Relaxed surfaces of N21Ti12W6Pb2 (P-3)

Miller indices refer to the conventional cell with roughly a = 5.1 Å, c = 20.2 Å. A slab's termination, or an adsorbate's site, needn't be the most stable one. Unless it was free, the lattice is the bulk crystal's, which may come from another functional.

A (0001) slab (21 N, 2 Pb, 12 Ti and 6 W atoms), relaxed in RPBE:
41
Lattice="5.0897 0 0 -2.5449 4.4078 0 0 0 33.3319" pbc="T T F"
Pb 2.545 1.469 7.34
N 3.377 0.027 8.984
N 0.88 1.469 8.984
N 3.377 2.911 8.984
W -0.837 1.469 10.227
W 1.691 2.948 10.227
W -0.854 4.398 10.227
N 3.389 0.007 11.557
N 0.857 1.469 11.557
N 3.389 2.931 11.557
Ti 0 0 12.969
Ti 2.545 1.469 12.97
Ti 0 2.939 12.969
N -0.847 1.469 14.142
N 1.696 2.939 14.142
N -0.849 4.407 14.142
Ti 3.393 0 15.378
Ti 0.848 1.469 15.378
Ti -1.697 2.939 15.378
N 0 0 16.666
N 2.545 1.469 16.667
N 0 2.939 16.665
Ti 1.697 0 17.954
Ti -0.848 1.469 17.954
Ti 1.697 2.939 17.954
N 3.393 0.001 19.19
N 0.849 1.469 19.19
N 3.392 2.938 19.19
Ti 0 0 20.363
Ti 2.545 1.469 20.363
Ti 0 2.939 20.361
N -0.844 1.476 21.775
N 1.688 2.939 21.775
N -0.844 4.401 21.775
W 3.399 0.009 23.105
W 0.854 1.46 23.105
W 3.382 2.939 23.105
N -0.832 1.497 24.348
N 1.665 2.939 24.348
N -0.832 4.38 24.348
Pb 0 2.939 25.992

A (0001) slab with H added as an adsorbate (1 H, 63 N, 6 Pb, 36 Ti and 18 W atoms), relaxed in RPBE with the first 66 atoms held:
124
Lattice="0 8.8157 0 -7.6346 4.4078 0 0 0 33.3319" pbc="T T F"
Pb -2.545 1.469 6.09
Pb -5.09 5.877 6.09
Pb 0 5.877 6.09
N -1.712 2.911 7.734
N -4.257 4.435 7.734
N -6.755 5.877 7.734
N -1.665 5.877 7.734
N -4.257 7.319 7.734
N -6.802 8.843 7.734
N -1.712 8.843 7.734
N -4.21 10.285 7.734
N -6.802 11.727 7.734
W -0.837 1.469 8.977
W -3.399 2.948 8.977
W -5.943 4.398 8.977
W -0.854 4.398 8.977
W -3.382 5.877 8.977
W -5.943 7.356 8.977
W -0.854 7.356 8.977
W -3.399 8.806 8.977
W -5.927 10.285 8.977
N -1.701 2.931 10.307
N -4.246 4.415 10.307
N -6.778 5.877 10.307
N -1.688 5.877 10.307
N -4.246 7.339 10.307
N -6.79 8.823 10.307
N -1.701 8.823 10.307
N -4.233 10.285 10.307
N -6.79 11.747 10.307
Ti 0 0 11.719
Ti -2.545 1.469 11.72
Ti -5.09 2.939 11.719
Ti 0 2.939 11.719
Ti -2.545 4.408 11.719
Ti -5.09 5.877 11.72
Ti 0 5.877 11.72
Ti -2.545 7.346 11.719
Ti -5.09 8.816 11.719
N -0.847 1.469 12.892
N -3.394 2.939 12.892
N -5.938 4.407 12.892
N -0.849 4.407 12.892
N -3.392 5.877 12.892
N -5.939 7.347 12.892
N -0.849 7.347 12.892
N -3.393 8.815 12.892
N -5.937 10.285 12.892
Ti -1.697 2.939 14.128
Ti -4.241 4.408 14.128
Ti -6.786 5.877 14.128
Ti -1.697 5.877 14.128
Ti -4.242 7.346 14.128
Ti -6.786 8.816 14.128
Ti -1.697 8.816 14.128
Ti -4.241 10.285 14.128
Ti -6.786 11.754 14.128
N 0 0 15.416
N -2.545 1.469 15.417
N -5.09 2.939 15.415
N 0 2.939 15.415
N -2.545 4.408 15.416
N -5.09 5.877 15.417
N 0 5.877 15.417
N -2.545 7.346 15.415
N -5.09 8.816 15.416
Ti -0.849 1.47 16.701
Ti -3.391 2.939 16.698
Ti -5.938 4.408 16.701
Ti -0.85 4.407 16.701
Ti -3.393 5.877 16.703
Ti -5.938 7.347 16.697
Ti -0.849 7.347 16.697
Ti -3.393 8.816 16.703
Ti -5.938 10.285 16.701
N -1.699 2.938 17.94
N -4.24 4.408 17.936
N -6.786 5.874 17.936
N -1.698 5.875 17.938
N -4.24 7.346 17.934
N -6.787 8.819 17.936
N -1.699 8.818 17.938
N -4.24 10.285 17.936
N -6.785 11.754 17.935
Ti -5.083 2.939 19.102
Ti -2.549 4.407 19.111
Ti -5.088 5.88 19.1
Ti -0.006 5.879 19.098
Ti -7.63 7.346 19.093
Ti -2.543 7.346 19.105
Ti -5.088 8.813 19.101
Ti -0.006 8.814 19.099
Ti -2.549 10.285 19.111
N -0.844 1.46 20.527
N -5.922 4.41 20.523
N -0.844 4.417 20.526
N -3.391 5.875 20.546
N -5.943 7.346 20.525
N -0.874 7.347 20.546
N -3.391 8.817 20.545
N -5.922 10.282 20.523
N -3.415 2.939 20.568
W -1.683 2.939 21.837
W -6.786 5.868 21.846
W -6.786 8.825 21.846
W -6.79 11.754 21.798
W -4.251 4.422 21.892
W -1.692 5.863 21.88
W -4.253 7.346 21.851
W -1.692 8.83 21.88
W -4.251 10.271 21.892
N -0.83 1.504 23.107
N -3.385 2.939 23.094
N -5.948 4.391 23.098
N -0.831 4.374 23.106
N -3.382 5.895 23.111
N -5.968 7.346 23.096
N -3.382 8.798 23.111
N -5.948 10.302 23.098
N -0.883 7.346 23.162
H -3.352 2.938 24.113
Pb -7.592 7.347 24.752
Pb -2.832 7.346 24.788
Pb -6.659 11.754 24.776

A (0001) slab (63 N, 6 Pb, 36 Ti and 18 W atoms), relaxed in RPBE with the first 66 atoms held:
123
Lattice="0 8.8157 0 -7.6346 4.4078 0 0 0 33.3319" pbc="T T F"
Pb -2.545 1.469 6.09
Pb -5.09 5.877 6.09
Pb 0 5.877 6.09
N -1.712 2.911 7.734
N -4.257 4.435 7.734
N -6.755 5.877 7.734
N -1.665 5.877 7.734
N -4.257 7.319 7.734
N -6.802 8.843 7.734
N -1.712 8.843 7.734
N -4.21 10.285 7.734
N -6.802 11.727 7.734
W -0.837 1.469 8.977
W -3.399 2.948 8.977
W -5.943 4.398 8.977
W -0.854 4.398 8.977
W -3.382 5.877 8.977
W -5.943 7.356 8.977
W -0.854 7.356 8.977
W -3.399 8.806 8.977
W -5.927 10.285 8.977
N -1.701 2.931 10.307
N -4.246 4.415 10.307
N -6.778 5.877 10.307
N -1.688 5.877 10.307
N -4.246 7.339 10.307
N -6.79 8.823 10.307
N -1.701 8.823 10.307
N -4.233 10.285 10.307
N -6.79 11.747 10.307
Ti 0 0 11.719
Ti -2.545 1.469 11.72
Ti -5.09 2.939 11.719
Ti 0 2.939 11.719
Ti -2.545 4.408 11.719
Ti -5.09 5.877 11.72
Ti 0 5.877 11.72
Ti -2.545 7.346 11.719
Ti -5.09 8.816 11.719
N -0.847 1.469 12.892
N -3.394 2.939 12.892
N -5.938 4.407 12.892
N -0.849 4.407 12.892
N -3.392 5.877 12.892
N -5.939 7.347 12.892
N -0.849 7.347 12.892
N -3.393 8.815 12.892
N -5.937 10.285 12.892
Ti -1.697 2.939 14.128
Ti -4.241 4.408 14.128
Ti -6.786 5.877 14.128
Ti -1.697 5.877 14.128
Ti -4.242 7.346 14.128
Ti -6.786 8.816 14.128
Ti -1.697 8.816 14.128
Ti -4.241 10.285 14.128
Ti -6.786 11.754 14.128
N 0 0 15.416
N -2.545 1.469 15.417
N -5.09 2.939 15.415
N 0 2.939 15.415
N -2.545 4.408 15.416
N -5.09 5.877 15.417
N 0 5.877 15.417
N -2.545 7.346 15.415
N -5.09 8.816 15.416
Ti -0.849 1.47 16.697
Ti -3.391 2.939 16.696
Ti -5.938 4.408 16.697
Ti -0.849 4.407 16.697
Ti -3.393 5.878 16.699
Ti -5.938 7.347 16.699
Ti -0.849 7.347 16.699
Ti -3.393 8.815 16.699
Ti -5.938 10.284 16.697
N -1.697 2.938 17.938
N -4.24 4.409 17.934
N -6.786 5.875 17.939
N -1.696 5.878 17.938
N -4.24 7.346 17.937
N -6.786 8.818 17.939
N -1.696 8.815 17.938
N -4.24 10.284 17.934
N -6.788 11.754 17.935
Ti -5.087 2.939 19.099
Ti 0 2.939 19.104
Ti -2.546 4.411 19.109
Ti -5.085 5.876 19.109
Ti -0.003 5.877 19.107
Ti -2.545 7.346 19.116
Ti -5.085 8.817 19.11
Ti -0.003 8.816 19.107
Ti -2.546 10.282 19.109
N -0.85 1.464 20.519
N -3.412 2.939 20.512
N -5.914 4.406 20.513
N -0.85 4.413 20.519
N -3.388 5.872 20.537
N -5.943 7.346 20.51
N -0.87 7.346 20.536
N -3.388 8.821 20.537
N -5.914 10.287 20.513
W -1.72 2.939 21.841
W -6.784 5.869 21.833
W -4.257 7.346 21.84
W -6.784 8.824 21.833
W -6.787 11.754 21.792
W -4.227 4.393 21.894
W -1.688 5.865 21.875
W -1.688 8.828 21.875
W -4.227 10.3 21.894
N -0.825 1.494 23.09
N -3.389 2.939 23.071
N -5.938 4.395 23.08
N -0.825 4.384 23.09
N -3.381 5.904 23.099
N -5.977 7.346 23.081
N -3.381 8.789 23.099
N -5.938 10.298 23.08
N -0.865 7.346 23.154
Pb -0.047 2.939 24.732
Pb -2.775 7.346 24.767
Pb -6.521 11.754 24.764

A (0001) slab with OH added as an adsorbate (1 H, 63 N, 1 O, 6 Pb, 36 Ti and 18 W atoms), relaxed in RPBE with the first 66 atoms held:
125
Lattice="0 8.8157 0 -7.6346 4.4078 0 0 0 33.3319" pbc="T T F"
Pb -2.545 1.469 6.09
Pb -5.09 5.877 6.09
Pb 0 5.877 6.09
N -1.712 2.911 7.734
N -4.257 4.435 7.734
N -6.755 5.877 7.734
N -1.665 5.877 7.734
N -4.257 7.319 7.734
N -6.802 8.843 7.734
N -1.712 8.843 7.734
N -4.21 10.285 7.734
N -6.802 11.727 7.734
W -0.837 1.469 8.977
W -3.399 2.948 8.977
W -5.943 4.398 8.977
W -0.854 4.398 8.977
W -3.382 5.877 8.977
W -5.943 7.356 8.977
W -0.854 7.356 8.977
W -3.399 8.806 8.977
W -5.927 10.285 8.977
N -1.701 2.931 10.307
N -4.246 4.415 10.307
N -6.778 5.877 10.307
N -1.688 5.877 10.307
N -4.246 7.339 10.307
N -6.79 8.823 10.307
N -1.701 8.823 10.307
N -4.233 10.285 10.307
N -6.79 11.747 10.307
Ti 0 0 11.719
Ti -2.545 1.469 11.72
Ti -5.09 2.939 11.719
Ti 0 2.939 11.719
Ti -2.545 4.408 11.719
Ti -5.09 5.877 11.72
Ti 0 5.877 11.72
Ti -2.545 7.346 11.719
Ti -5.09 8.816 11.719
N -0.847 1.469 12.892
N -3.394 2.939 12.892
N -5.938 4.407 12.892
N -0.849 4.407 12.892
N -3.392 5.877 12.892
N -5.939 7.347 12.892
N -0.849 7.347 12.892
N -3.393 8.815 12.892
N -5.937 10.285 12.892
Ti -1.697 2.939 14.128
Ti -4.241 4.408 14.128
Ti -6.786 5.877 14.128
Ti -1.697 5.877 14.128
Ti -4.242 7.346 14.128
Ti -6.786 8.816 14.128
Ti -1.697 8.816 14.128
Ti -4.241 10.285 14.128
Ti -6.786 11.754 14.128
N 0 0 15.416
N -2.545 1.469 15.417
N -5.09 2.939 15.415
N 0 2.939 15.415
N -2.545 4.408 15.416
N -5.09 5.877 15.417
N 0 5.877 15.417
N -2.545 7.346 15.415
N -5.09 8.816 15.416
Ti -0.848 1.47 16.699
Ti -3.393 2.938 16.696
Ti -5.939 4.407 16.696
Ti -0.848 4.407 16.694
Ti -3.392 5.878 16.697
Ti -5.938 7.347 16.695
Ti -0.848 7.347 16.695
Ti -3.393 8.816 16.695
Ti -5.937 10.285 16.696
N -1.697 2.938 17.94
N -4.241 4.409 17.938
N -6.786 5.877 17.94
N -1.697 5.877 17.939
N -4.241 7.346 17.938
N -6.786 8.816 17.94
N -1.696 8.817 17.94
N -4.24 10.285 17.94
N -6.787 11.755 17.939
Ti 0 -0.001 19.118
Ti -5.089 2.94 19.114
Ti 0 2.939 19.116
Ti -2.543 4.407 19.112
Ti -5.09 5.877 19.111
Ti -0.001 5.879 19.109
Ti -2.543 7.349 19.114
Ti -5.087 8.816 19.11
Ti -2.546 10.284 19.119
N -0.85 1.467 20.519
N -3.403 2.934 20.518
N -5.936 4.397 20.516
N -0.846 4.401 20.507
N -3.387 5.886 20.503
N -5.944 7.345 20.505
N -0.85 7.352 20.514
N -3.387 8.818 20.517
N -5.93 10.297 20.498
W -1.709 2.941 21.843
W -4.233 4.42 21.838
W -6.778 5.867 21.84
W -1.685 5.873 21.84
W -4.249 7.353 21.838
W -6.776 8.834 21.833
W -1.694 8.817 21.874
W -4.248 10.276 21.873
W -6.793 11.743 21.868
N -0.828 1.501 23.085
N -3.418 2.948 23.085
N -5.921 4.389 23.08
N -0.831 4.382 23.073
N -3.371 5.91 23.053
N -5.966 7.348 23.069
N -0.877 7.332 23.078
N -3.391 8.781 23.083
N -5.935 10.292 23.054
Pb -7.607 7.364 24.734
Pb -4.896 3.327 24.916
Pb -2.663 7.192 24.851
O -3.978 5.297 25.913
H -3.982 5.224 26.883

A (0001) slab with OH added as an adsorbate (1 H, 63 N, 1 O, 6 Pb, 36 Ti and 18 W atoms), relaxed in RPBE with the first 66 atoms held:
125
Lattice="0 8.8157 0 -7.6346 4.4078 0 0 0 33.3319" pbc="T T F"
Pb -2.545 1.469 6.09
Pb -5.09 5.877 6.09
Pb 0 5.877 6.09
N -1.712 2.911 7.734
N -4.257 4.435 7.734
N -6.755 5.877 7.734
N -1.665 5.877 7.734
N -4.257 7.319 7.734
N -6.802 8.843 7.734
N -1.712 8.843 7.734
N -4.21 10.285 7.734
N -6.802 11.727 7.734
W -0.837 1.469 8.977
W -3.399 2.948 8.977
W -5.943 4.398 8.977
W -0.854 4.398 8.977
W -3.382 5.877 8.977
W -5.943 7.356 8.977
W -0.854 7.356 8.977
W -3.399 8.806 8.977
W -5.927 10.285 8.977
N -1.701 2.931 10.307
N -4.246 4.415 10.307
N -6.778 5.877 10.307
N -1.688 5.877 10.307
N -4.246 7.339 10.307
N -6.79 8.823 10.307
N -1.701 8.823 10.307
N -4.233 10.285 10.307
N -6.79 11.747 10.307
Ti 0 0 11.719
Ti -2.545 1.469 11.72
Ti -5.09 2.939 11.719
Ti 0 2.939 11.719
Ti -2.545 4.408 11.719
Ti -5.09 5.877 11.72
Ti 0 5.877 11.72
Ti -2.545 7.346 11.719
Ti -5.09 8.816 11.719
N -0.847 1.469 12.892
N -3.394 2.939 12.892
N -5.938 4.407 12.892
N -0.849 4.407 12.892
N -3.392 5.877 12.892
N -5.939 7.347 12.892
N -0.849 7.347 12.892
N -3.393 8.815 12.892
N -5.937 10.285 12.892
Ti -1.697 2.939 14.128
Ti -4.241 4.408 14.128
Ti -6.786 5.877 14.128
Ti -1.697 5.877 14.128
Ti -4.242 7.346 14.128
Ti -6.786 8.816 14.128
Ti -1.697 8.816 14.128
Ti -4.241 10.285 14.128
Ti -6.786 11.754 14.128
N 0 0 15.416
N -2.545 1.469 15.417
N -5.09 2.939 15.415
N 0 2.939 15.415
N -2.545 4.408 15.416
N -5.09 5.877 15.417
N 0 5.877 15.417
N -2.545 7.346 15.415
N -5.09 8.816 15.416
Ti -0.848 1.47 16.696
Ti -3.393 2.939 16.695
Ti -5.937 4.407 16.696
Ti -0.848 4.408 16.695
Ti -3.393 5.877 16.695
Ti -5.938 7.347 16.697
Ti -0.849 7.346 16.696
Ti -3.394 8.815 16.697
Ti -5.937 10.285 16.697
N -1.697 2.938 17.94
N -4.242 4.408 17.94
N -6.785 5.877 17.938
N -1.696 5.877 17.94
N -4.242 7.347 17.94
N -6.785 8.816 17.94
N -1.697 8.817 17.938
N -4.242 10.284 17.94
N -6.787 11.754 17.938
Ti 0 0 19.107
Ti -2.547 1.47 19.114
Ti -5.089 2.937 19.114
Ti 0.001 2.94 19.114
Ti -2.545 4.408 19.112
Ti -5.088 5.879 19.114
Ti 0.001 5.875 19.114
Ti -2.546 7.346 19.114
Ti -5.09 8.816 19.123
N -0.849 1.48 20.501
N -3.404 2.936 20.509
N -5.928 4.403 20.501
N -0.841 4.4 20.509
N -3.39 5.888 20.509
N -0.857 7.34 20.501
N -5.938 7.354 20.522
N -3.4 8.812 20.522
N -5.931 10.281 20.522
W -6.781 5.87 21.823
W -1.693 8.824 21.823
W -6.795 11.753 21.823
W -1.715 2.948 21.852
W -4.224 4.419 21.852
W -1.695 5.856 21.852
W -4.243 7.339 21.875
W -6.792 8.82 21.875
W -4.235 10.287 21.875
N -0.846 1.487 23.05
N -3.425 2.949 23.078
N -5.924 4.397 23.05
N -0.841 4.375 23.078
N -3.368 5.9 23.078
N -5.972 7.33 23.089
N -0.864 7.34 23.05
N -3.362 8.794 23.089
N -5.935 10.323 23.089
Pb -7.569 6.972 24.841
Pb -2.253 7.59 24.841
Pb -5.447 11.885 24.841
O 0 0 25.711
H 0 0 26.685

A (0001) slab (63 N, 6 Pb, 36 Ti and 18 W atoms), relaxed in RPBE with the first 66 atoms held:
123
Lattice="0 8.8157 0 -7.6346 4.4078 0 0 0 33.3319" pbc="T T F"
Pb -2.545 1.469 6.09
Pb -5.09 5.877 6.09
Pb 0 5.877 6.09
N -1.712 2.911 7.734
N -4.257 4.435 7.734
N -6.755 5.877 7.734
N -1.665 5.877 7.734
N -4.257 7.319 7.734
N -6.802 8.843 7.734
N -1.712 8.843 7.734
N -4.21 10.285 7.734
N -6.802 11.727 7.734
W -0.837 1.469 8.977
W -3.399 2.948 8.977
W -5.943 4.398 8.977
W -0.854 4.398 8.977
W -3.382 5.877 8.977
W -5.943 7.356 8.977
W -0.854 7.356 8.977
W -3.399 8.806 8.977
W -5.927 10.285 8.977
N -1.701 2.931 10.307
N -4.246 4.415 10.307
N -6.778 5.877 10.307
N -1.688 5.877 10.307
N -4.246 7.339 10.307
N -6.79 8.823 10.307
N -1.701 8.823 10.307
N -4.233 10.285 10.307
N -6.79 11.747 10.307
Ti 0 0 11.719
Ti -2.545 1.469 11.72
Ti -5.09 2.939 11.719
Ti 0 2.939 11.719
Ti -2.545 4.408 11.719
Ti -5.09 5.877 11.72
Ti 0 5.877 11.72
Ti -2.545 7.346 11.719
Ti -5.09 8.816 11.719
N -0.847 1.469 12.892
N -3.394 2.939 12.892
N -5.938 4.407 12.892
N -0.849 4.407 12.892
N -3.392 5.877 12.892
N -5.939 7.347 12.892
N -0.849 7.347 12.892
N -3.393 8.815 12.892
N -5.937 10.285 12.892
Ti -1.697 2.939 14.128
Ti -4.241 4.408 14.128
Ti -6.786 5.877 14.128
Ti -1.697 5.877 14.128
Ti -4.242 7.346 14.128
Ti -6.786 8.816 14.128
Ti -1.697 8.816 14.128
Ti -4.241 10.285 14.128
Ti -6.786 11.754 14.128
N 0 0 15.416
N -2.545 1.469 15.417
N -5.09 2.939 15.415
N 0 2.939 15.415
N -2.545 4.408 15.416
N -5.09 5.877 15.417
N 0 5.877 15.417
N -2.545 7.346 15.415
N -5.09 8.816 15.416
Ti -0.848 1.469 16.698
Ti -3.393 2.938 16.698
Ti -5.938 4.407 16.698
Ti -0.849 4.407 16.698
Ti -3.393 5.876 16.698
Ti -5.938 7.346 16.698
Ti -0.848 7.346 16.698
Ti -3.393 8.815 16.698
Ti -5.938 10.284 16.699
N -1.698 2.937 17.937
N -4.242 4.407 17.937
N -6.787 5.875 17.937
N -1.696 5.875 17.937
N -4.243 7.345 17.937
N -6.786 8.815 17.938
N -1.697 8.815 17.937
N -4.241 10.283 17.937
N -6.788 11.753 17.937
Ti 0 2.937 19.107
Ti -2.545 4.406 19.109
Ti -5.091 5.875 19.109
Ti -0.001 5.876 19.11
Ti -2.545 7.345 19.107
Ti -5.09 8.814 19.111
Ti -0.001 8.813 19.11
Ti -2.546 10.283 19.11
Ti -5.09 11.753 19.107
N -0.845 1.475 20.522
N -3.402 2.937 20.522
N -5.935 4.399 20.522
N -0.846 4.398 20.521
N -3.39 5.881 20.522
N -5.947 7.343 20.522
N -0.858 7.344 20.521
N -3.39 8.805 20.521
N -5.935 10.29 20.52
W -6.781 8.823 21.85
W -1.709 2.937 21.852
W -4.236 4.417 21.851
W -6.781 5.865 21.852
W -1.692 5.865 21.851
W -4.253 7.344 21.851
W -1.691 8.824 21.851
W -4.237 10.274 21.851
W -6.797 11.752 21.851
N -0.833 1.494 23.094
N -3.425 2.936 23.094
N -5.923 4.378 23.094
N -0.833 4.378 23.094
N -3.378 5.903 23.094
N -5.97 7.344 23.094
N -0.88 7.344 23.093
N -3.378 8.787 23.093
N -5.923 10.31 23.092
Pb -5.089 2.939 24.736
Pb 0.001 2.939 24.737
Pb -2.543 7.348 24.736
